Orthorhombic YCuZn from first principles

This crystal was derived from YPdZn (Cmcm; itself a constructed crystal) by replacing Pd by Cu.

We optimised the atoms and lattice with plane-wave r2SCAN, keeping the symmetry. For comparison we relaxed it with PBEsol.

Computing times, on virtual CPUs of a shared AMD EPYC server
Method | k-points | One run
r2SCAN | 9×9×7 | 64 s on 1 CPU
PBEsol | 9×9×7 | 42 s on 1 CPU
r2SCAN+SOC | 9×9×7 | 74 s on 2 CPUs
HSE06 | 7×7×6 | 60 s on 4 CPUs
HISS | 7×7×6 | 62 s on 4 CPUs
One run is the wall time to compute the 6-atom cell from scratch, at fixed geometry with those k-points, plus any analysis of its bands, orbitals and charges, which differs between methods.

The plasma energy is the unscreened one, from the bands' slopes on the Fermi surface, which was sampled on a fine grid of its own, and not on the k-mesh. It is not the plasmon's energy, which is shifted by transitions between bands. Among metals that have been measured, Drude fits to optical data mostly come within 10% of such values for simple and noble metals. They are up to about 40% lower for transition metals and their compounds, and lower still for strongly correlated ones. The mean over directions is a root mean square. The resistivity is only the part that phonons cause in a perfect, ordered crystal, by the Boltzmann equation with harmonic phonons and no thermal expansion. In tests, half of 74 compounds measured 1.1 to 2 times r2SCAN's value, or 1.2 to 2.1 times PBEsol's, in part from their defects. A quarter measured more, carbides often several times as much, and a few about a third less than was computed. The mean over directions is the inverse of the mean conductivity, and is near a polycrystal's value.

The crystal is orthorhombic (Cmcm). Its primitive cell in POSCAR format:
YCuZn
1.0
2.1173 -4.9766 0
2.1173 4.9766 0
0 0 5.2465
Zn Y Cu
2 2 2
Direct
0 0 0
0 0 0.5
0.7024 0.2976 0.25
0.2976 0.7024 0.75
0.4164 0.5836 0.25
0.5836 0.4164 0.75

Formation energy (eV/atom): r2SCAN gives −0.331, PBEsol gives −0.315
Volume per atom (Å³): r2SCAN gives 18.43, PBEsol gives 17.91
Resistivity from phonons at 300 K (mean over directions), in μΩ cm: r2SCAN gives 24.4, PBEsol gives 23.7
Drude plasma energy (mean over directions), in eV: r2SCAN gives 4.64, PBEsol gives 4.52

It has no band gap in r2SCAN. It has none in HSE06 or HISS either.

At 0 K, r2SCAN finds no imaginary vibration in a supercell of 108 atoms.